Relaxed structures from a DFT study of an O vacancy near the interface of Al2O3 on GaN(0001)

They can include metastable forms and reference structures, such as a clean host or a free molecule. Learned potentials proposed many of the starting structures, and made any amorphous part.

A periodic cell (Al104Ga150H8N150O157), relaxed in HSE06:
569
Lattice="11.037 11.47 0 -11.92 11.47 0 -0.3313 -0.3754 23.6772" pbc="T T T"
N -3.623 5.498 0.043
N 0.788 10.089 0.042
N -6.291 14.751 0
N 2.542 4.018 0.073
N -0.522 4.788 0.13
N 8.292 13.929 0.124
N -3.212 13.988 0.123
N 2.047 15.484 0.076
N -1.048 16.287 0.118
N 0.361 21.57 0.056
N 0.34 1.697 0.201
N 4.814 6.261 0.199
N 6.963 8.543 0.226
N -4.522 8.56 0.154
N -7.578 9.371 0.186
N 3.91 9.362 0.19
N 6.092 11.638 0.247
N -5.382 11.656 0.238
N -0.128 13.173 0.198
N 4.297 17.738 0.166
N 1.705 7.064 0.261
N -1.437 7.839 0.298
N -2.337 10.912 0.283
N 9.159 10.895 0.292
N 1.232 18.539 0.261
N -1.863 19.307 0.345
Ga -8.927 10.643 0.748
Ga 2.545 10.623 0.742
Ga -6.745 12.979 0.681
Ga 4.709 12.952 0.673
Ga -9.757 13.678 0.702
Ga 1.702 13.669 0.701
Ga 6.9 15.21 0.675
Ga 3.845 15.944 0.745
Ga -1.007 3.013 0.776
Ga 1.231 5.246 0.8
Ga -1.906 6.007 0.803
Ga -4.931 6.753 0.769
Ga 3.51 7.573 0.825
Ga 0.346 8.356 0.835
Ga -5.815 9.837 0.825
Ga -0.52 11.344 0.797
Ga -1.463 14.499 0.778
Ga -4.561 15.292 0.755
Ga -7.598 15.947 0.767
Ga 0.739 16.729 0.793
Ga -2.423 17.506 0.842
Ga 3.032 19.047 0.817
Ga -0.952 22.815 0.806
Ga -2.8 9.096 0.884
Ga 8.691 9.091 0.902
Ga 5.666 9.824 0.852
Ga -3.631 12.23 0.856
Ga 7.856 12.198 0.856
Ga -5.3 18.201 0.85
Ga -0.095 19.839 0.857
N 2.113 2.212 2.675
N -0.981 2.98 2.726
N 4.305 4.498 2.729
N 1.226 5.269 2.743
N -4.953 6.793 2.73
N -8.934 10.634 2.713
N 2.536 10.625 2.709
N -0.53 11.38 2.74
N 10.954 11.384 2.748
N -6.733 12.926 2.672
N 4.736 12.919 2.665
N 1.663 13.677 2.672
N -1.425 14.452 2.728
N -4.524 15.212 2.731
N 6.945 15.205 2.675
N 3.854 15.967 2.708
N 0.771 16.74 2.738
N -1.871 6.021 2.753
N 6.529 6.797 2.8
N 3.439 7.566 2.762
N 0.351 8.334 2.77
N -2.76 9.099 2.807
N 8.724 9.104 2.83
N -5.832 9.864 2.762
N 5.64 9.865 2.787
N -3.634 12.176 2.782
N 7.843 12.169 2.784
N -2.315 17.497 2.794
N 2.992 19.039 2.756
N -0.082 19.812 2.791
Ga -8.488 12.416 3.345
Ga 2.985 12.41 3.341
Ga 5.189 14.692 3.329
Ga 0.353 1.707 3.36
Ga 2.545 3.984 3.366
Ga -0.54 4.757 3.385
Ga -3.644 5.504 3.358
Ga 4.755 6.279 3.383
Ga 1.671 7.049 3.394
Ga -1.425 7.809 3.388
Ga -4.527 8.574 3.404
Ga 6.957 8.589 3.428
Ga -7.611 9.363 3.373
Ga 3.863 9.363 3.382
Ga 0.791 10.117 3.401
Ga -2.303 10.89 3.4
Ga 9.179 10.896 3.406
Ga -5.414 11.662 3.372
Ga 6.061 11.667 3.374
Ga -0.093 13.172 3.36
Ga -3.191 13.958 3.394
Ga 8.279 13.962 3.369
Ga -6.289 14.693 3.356
Ga 2.096 15.453 3.355
Ga -0.983 16.226 3.401
Ga -4.079 16.982 3.414
Ga 4.316 17.747 3.355
Ga 1.23 18.518 3.398
Ga -1.859 19.29 3.407
Ga 0.358 21.595 3.409
N 0.346 1.699 5.318
N 2.537 3.988 5.325
N -0.539 4.754 5.339
N -3.634 5.52 5.311
N 4.753 6.294 5.332
N 1.661 7.046 5.342
N -1.42 7.811 5.339
N -4.516 8.589 5.347
N -7.613 9.358 5.324
N 3.861 9.36 5.332
N 0.779 10.108 5.346
N -2.298 10.884 5.348
N -5.404 11.654 5.32
N 6.073 11.66 5.323
N -8.497 12.41 5.305
N 2.978 12.409 5.301
N -0.098 13.164 5.318
N -3.181 13.94 5.346
N 8.294 13.947 5.325
N -6.281 14.698 5.311
N 5.197 14.698 5.291
N 2.094 15.455 5.316
N 4.315 17.761 5.309
N 1.222 18.512 5.345
N 6.965 8.597 5.367
N 9.184 10.889 5.353
N -0.979 16.22 5.352
N -4.073 16.99 5.352
N -1.858 19.283 5.356
N 0.343 21.581 5.35
Ga 4.31 4.503 5.937
Ga 4.739 12.923 5.949
Ga 3.869 15.971 5.924
Ga -0.089 -0.079 5.991
Ga 2.101 2.205 5.974
Ga -0.974 2.969 5.974
Ga 1.22 5.265 5.987
Ga -1.872 6.026 5.964
Ga -4.952 6.796 5.95
Ga 6.526 6.804 5.965
Ga -8.047 7.567 5.951
Ga 3.425 7.572 5.96
Ga 0.34 8.323 5.987
Ga -2.737 9.093 5.975
Ga 8.746 9.1 5.983
Ga -5.846 9.871 5.962
Ga 5.63 9.878 5.964
Ga -8.934 10.631 5.974
Ga 2.539 10.633 5.976
Ga -0.533 11.387 5.994
Ga -3.635 12.149 5.972
Ga 7.845 12.159 5.963
Ga -6.736 12.918 5.954
Ga 1.659 13.672 5.972
Ga -1.41 14.433 5.988
Ga -4.517 15.208 5.969
Ga 6.959 15.211 5.95
Ga 0.783 16.731 5.991
Ga -2.306 17.499 5.981
Ga -0.095 19.795 5.989
N 2.094 2.202 7.934
N -0.965 2.957 7.934
N -4.07 3.742 7.9
N 4.311 4.514 7.878
N -1.875 6.022 7.915
N -4.94 6.814 7.896
N 6.537 6.819 7.906
N -8.052 7.571 7.899
N 3.421 7.578 7.907
N 0.343 8.313 7.941
N -2.718 9.091 7.925
N 8.764 9.095 7.931
N -5.849 9.883 7.91
N 5.628 9.886 7.909
N -8.947 10.626 7.921
N 2.527 10.632 7.924
N -11.996 11.376 7.944
N -3.633 12.136 7.924
N 7.851 12.146 7.914
N -6.747 12.919 7.899
N 4.729 12.923 7.895
N 1.652 13.669 7.933
N -1.401 14.42 7.946
N -4.511 15.209 7.916
N 3.869 15.98 7.868
N -2.313 17.493 7.927
N -0.094 19.783 7.941
N 1.212 5.263 7.958
N -0.521 11.374 7.951
N 0.775 16.729 7.961
Ga -2.744 2.458 8.538
Ga 2.566 3.983 8.537
Ga -6.712 6.297 8.488
Ga 4.765 6.306 8.491
Ga -4.504 8.616 8.517
Ga 6.975 8.623 8.518
Ga -7.617 9.36 8.537
Ga 3.86 9.37 8.539
Ga 6.071 11.677 8.549
Ga -3.183 13.921 8.539
Ga -6.293 14.703 8.507
Ga 5.19 14.705 8.505
Ga 2.128 15.446 8.54
Ga 0.34 1.672 8.616
Ga -0.578 4.75 8.577
Ga -3.638 5.528 8.558
Ga 1.673 7.057 8.577
Ga -1.417 7.788 8.583
Ga -10.691 10.085 8.607
Ga 0.787 10.083 8.615
Ga -2.287 10.877 8.583
Ga 9.193 10.885 8.576
Ga -5.415 11.672 8.566
Ga -8.501 12.398 8.573
Ga 2.978 12.403 8.584
Ga -0.092 13.136 8.632
Ga -1.016 16.218 8.58
Ga -4.081 17.003 8.559
Ga 1.235 18.526 8.571
Ga -1.854 19.263 8.585
N -6.697 6.312 10.412
N 4.78 6.327 10.412
N -4.494 8.667 10.45
N 6.989 8.675 10.448
N -6.299 14.721 10.434
N 5.189 14.722 10.433
N -2.738 2.463 10.475
N 2.599 3.979 10.496
N -3.664 5.531 10.521
N -1.412 7.751 10.536
N -7.628 9.368 10.476
N 3.853 9.385 10.476
N -2.265 10.884 10.532
N 9.219 10.892 10.521
N -5.448 11.723 10.522
N 6.055 11.723 10.491
N -8.528 12.388 10.524
N 2.957 12.397 10.54
N -3.179 13.925 10.471
N 2.158 15.442 10.499
N -4.112 17.007 10.52
N -1.851 19.227 10.536
N 0.333 1.637 10.604
N -0.603 4.746 10.552
N 1.698 7.028 10.561
N -10.681 10.018 10.57
N 0.801 10.015 10.579
N -0.094 13.1 10.63
N -1.045 16.215 10.553
N 1.257 18.499 10.553
Ga 1.222 5.215 11.003
Ga -4.531 15.189 11.029
Ga 0.784 16.687 10.993
Ga -1.005 2.932 11.141
Ga -4.089 3.718 11.056
Ga 4.374 4.564 11.063
Ga -4.967 6.867 11.066
Ga 6.509 6.88 11.072
Ga -7.988 7.579 11.083
Ga 3.49 7.599 11.077
Ga -2.709 9.104 11.095
Ga 8.775 9.117 11.086
Ga -5.855 9.918 11.068
Ga 5.632 9.934 11.058
Ga -1.444 14.397 11.133
Ga 3.933 16.02 11.07
Ga 2.111 2.209 11.155
Ga 0.336 8.232 11.25
Ga -8.944 10.604 11.194
Ga 2.537 10.614 11.212
Ga -3.643 12.146 11.167
Ga 7.843 12.149 11.167
Ga -6.801 12.997 11.173
Ga 4.714 12.982 11.157
Ga 1.682 13.683 11.208
Ga -0.102 19.706 11.245
Ga -1.944 6.02 11.274
Ga -11.989 11.274 11.288
Ga -0.511 11.262 11.304
Ga -2.388 17.496 11.262
H -3.6 12.12 12.708
H 7.892 12.117 12.708
O 1.099 5.007 12.835
O -4.89 7.37 12.833
O 6.587 7.42 12.83
O -4.616 14.813 12.843
O 0.679 16.504 12.823
O -7.591 7.481 12.883
O 3.9 7.55 12.875
O -2.405 8.944 12.921
O -6.163 9.97 12.882
O 5.332 10.047 12.869
O 4.394 13.335 12.948
O -7.23 13.469 12.945
O 6.875 14.828 12.879
O 4.311 16.206 12.924
O -7.122 16.282 12.903
O -2.832 20.453 12.916
O 1.825 2.409 12.987
O -1.071 3 13.084
O -2.434 6.125 13.14
O 0.221 7.826 13.15
O -0.248 10.681 13.1
O -8.922 10.812 13.073
O 2.549 10.833 13.097
O 1.407 13.94 13.051
O -1.52 14.464 13.065
O -2.887 17.628 13.118
O -0.682 22.196 13.09
O -0.2 19.329 13.153
Al -3.336 7.657 13.667
Al 5.158 14.737 13.75
Al -6.312 14.794 13.722
Al -3.77 19.166 13.65
Al 0.55 3.549 13.774
Al -6.182 8.358 13.805
Al 5.303 8.441 13.8
Al 0.067 15.069 13.774
Al -2.745 2.907 13.888
Al 4.068 6.113 13.888
Al 0.853 6.364 13.929
Al 4.167 10.97 13.935
Al -3.201 14.349 13.857
Al 3.591 17.516 13.915
Al 0.413 17.853 13.923
Al -7.337 10.851 13.956
Al -0.91 9.173 14.073
Al -1.339 20.687 14.063
Al -10.342 11.142 14.295
Al 1.133 11.073 14.321
Al -8.981 13.816 14.384
Al 2.372 13.852 14.556
O 2.461 6.199 14.722
O -3.24 12.788 14.742
O -4.519 8.609 14.849
O 6.988 8.65 14.841
O 8.229 12.813 14.768
O -0.72 16.692 14.785
O 1.994 17.661 14.762
O -0.259 5.253 14.859
Al -2.117 5.738 14.921
O -7.781 15.049 14.947
Al -2.571 17.218 14.886
O -7.233 9.387 14.984
O 4.274 9.476 14.965
O -6.368 11.922 14.97
O 5.116 11.959 15.042
O 3.671 15.026 15.01
O -6.387 6.836 15.054
O 5.088 6.905 15.057
O -1.856 7.622 15.11
O -2.956 15.503 15.115
O -2.248 19.111 15.081
O 0.453 0.78 15.208
O -2.51 4.034 15.176
O 0.693 9.55 15.235
O -2.039 10.23 15.205
O 9.47 10.279 15.22
O -8.831 12.178 15.163
O 0.006 12.212 15.187
O 2.632 12.199 15.221
O -5.242 14.415 15.171
O 6.213 14.453 15.237
O 0.285 21.1 15.22
O 1.445 3.11 15.292
Al -1.754 11.948 15.355
Al 9.737 12.008 15.384
O 0.882 14.604 15.367
Al -4.882 12.623 15.561
Al 6.604 12.655 15.611
O -4.39 17.423 15.641
O -3.936 5.953 15.695
Al -3.522 9.633 15.924
Al 7.994 9.653 15.93
Al -4.987 7.319 16.129
Al 6.525 7.349 16.109
Al -4.461 15.681 16.216
Al -4.015 4.231 16.291
Al 2.488 6.533 16.456
O -4.223 11.088 16.538
Al -7.404 12.299 16.467
Al 4.082 12.316 16.52
Al 1.978 17.948 16.514
Al 0.686 2.048 16.618
O 7.277 11.094 16.565
Al 0.184 13.41 16.645
Al -0.577 16.486 16.579
Al -0.095 5.185 16.655
Al -7.421 9.143 16.674
Al 4.115 9.196 16.652
Al -7.649 15.412 16.658
Al 3.91 15.415 16.738
O -1.11 1.569 16.808
O 0.774 6.702 16.795
O 2.67 8.229 16.83
O -1.579 12.879 16.832
O -8.913 8.209 16.853
Al 0.949 8.908 16.872
O -2.167 17.28 16.878
O 0.308 17.912 16.892
Al 0.545 20.606 16.881
O -1.711 5.847 16.982
Al -1.906 7.621 17.036
Al -2.265 19.078 16.994
O -3.542 8.288 17.09
O -3.914 19.748 17.053
O -5.771 12.897 17.17
O 5.736 12.913 17.231
O -8.117 13.817 17.248
O -6.051 15.96 17.237
O 5.366 8.086 17.344
O 3.38 13.826 17.305
O 3.181 5.202 17.375
O -6.172 8.033 17.354
O -0.757 8.898 17.45
O -7.505 10.751 17.447
O 5.481 15.981 17.384
O 2.792 16.67 17.418
O -1.136 20.386 17.417
O 0.17 3.674 17.491
O 4.011 10.766 17.488
O -0.473 15.002 17.511
O -3.401 15.261 17.683
O -2.959 3.837 17.772
Al -1.961 2.447 18.035
Al -2.35 13.91 17.998
Al -4.778 11.83 18.055
Al 6.707 11.805 18.087
O 1.076 12.843 18.123
O -10.396 12.913 18.149
O 1.524 9.786 18.457
O -9.923 9.88 18.47
Al -2.831 16.824 18.561
Al -2.416 5.363 18.714
O -3.429 12.648 18.736
O 8.067 12.628 18.751
Al -8.647 13.782 18.932
O -2.209 18.655 18.918
O -1.809 7.209 19.029
Al 2.83 13.775 18.984
Al -6.095 16.089 19.015
Al -6.424 7.677 19.075
Al 5.087 7.691 19.053
Al -1.208 9.319 19.128
Al -1.637 20.801 19.092
O -5.58 10.794 19.234
Al 1.093 11.403 19.184
Al -10.383 11.468 19.216
Al 5.437 16.105 19.213
O 4.651 6.007 19.346
O 5.926 10.783 19.284
O -0.638 11.028 19.32
O -1.071 22.521 19.285
Al 0.331 3.493 19.362
O 2.164 3.688 19.395
Al 2.933 5.332 19.386
O -7.75 8.816 19.417
O 3.75 8.806 19.444
O -2.802 10.126 19.389
O 8.696 10.113 19.405
Al 4.107 10.645 19.385
Al -7.398 10.654 19.352
Al -0.163 14.943 19.397
O 1.664 15.14 19.364
O -1.259 16.419 19.446
O -4.446 16.675 19.447
Al 2.472 16.783 19.378
O 4.193 17.48 19.431
O -0.916 2.229 19.472
O -0.769 4.966 19.454
O 1.652 6.634 19.45
O -1.377 13.664 19.497
O 1.221 18.113 19.452
O -8.526 12.081 19.6
O 2.945 12.051 19.606
O -7.11 14.749 19.625
Al 1.479 19.92 19.644
O -3.949 5.192 19.716
Al 1.938 8.44 19.661
Al -2.074 11.976 19.689
Al 9.428 11.984 19.701
O 4.342 14.745 19.686
Al -0.223 6.672 19.846
Al -0.658 18.136 19.805
O -5 8.105 19.945
O 6.505 8.081 19.933
Al -4.379 9.695 19.874
Al 7.123 9.664 19.913
O -0.347 19.977 20.049
O 0.096 8.495 20.105
O -10.343 11.198 21.142
O 1.137 11.162 21.131
Al -4.308 16.632 21.224
O 0.552 3.644 21.311
O 3.111 5.147 21.312
O -7.513 10.619 21.318
O 3.973 10.616 21.337
O -5.222 13.498 21.329
O 0.045 15.109 21.321
O 2.589 16.6 21.303
O -2.625 12.116 21.423
O 8.879 12.098 21.424
O 6.284 13.58 21.356
O 2.04 8.635 21.479
O -9.461 8.656 21.464
O 2.93 13.75 21.548
Al -6.667 14.419 21.521
O -3.039 15.344 21.545
O 5.353 16.246 21.535
O -2.516 3.853 21.594
O -0.715 6.315 21.575
O -4.254 9.762 21.643
O -8.479 13.766 21.561
Al 4.779 14.416 21.562
O -6.043 16.21 21.552
O -1.084 17.802 21.556
Al -3.884 5.126 21.658
O -3.474 6.921 21.734
O -6.667 7.644 21.744
O 7.245 9.726 21.677
Al -8.749 11.935 21.678
Al 2.708 11.915 21.674
Al 2.262 3.658 21.85
O 4.846 7.628 21.759
O -1.466 9.266 21.758
Al 0.473 9.581 21.773
O -1.866 20.716 21.783
Al 0.019 21.064 21.783
Al -0.869 4.513 21.924
Al 6.678 7.996 21.942
Al -4.862 8.071 21.893
Al -3.623 13.613 21.907
Al 7.895 13.604 21.918
Al 1.757 15.114 21.857
Al -1.372 16.027 21.901
N -3.919 18.227 21.865
Al 4.555 5.883 22.014
Al -7.835 9.005 22.006
Al 3.676 8.986 22.006
Al 4.021 17.365 21.979
Al -2.73 10.485 22.14
Al 8.775 10.452 22.147
Al -1.868 7.53 22.151
Al -2.317 18.942 22.177
H -0.016 1.298 22.86
H 1.373 6.723 22.92
H 5.798 11.216 22.906
H -5.678 11.253 22.896
H -0.485 12.781 22.856
H 0.879 18.197 22.92
N -8.814 12.001 23.657
N 2.638 11.983 23.654
N 4.798 14.338 23.653
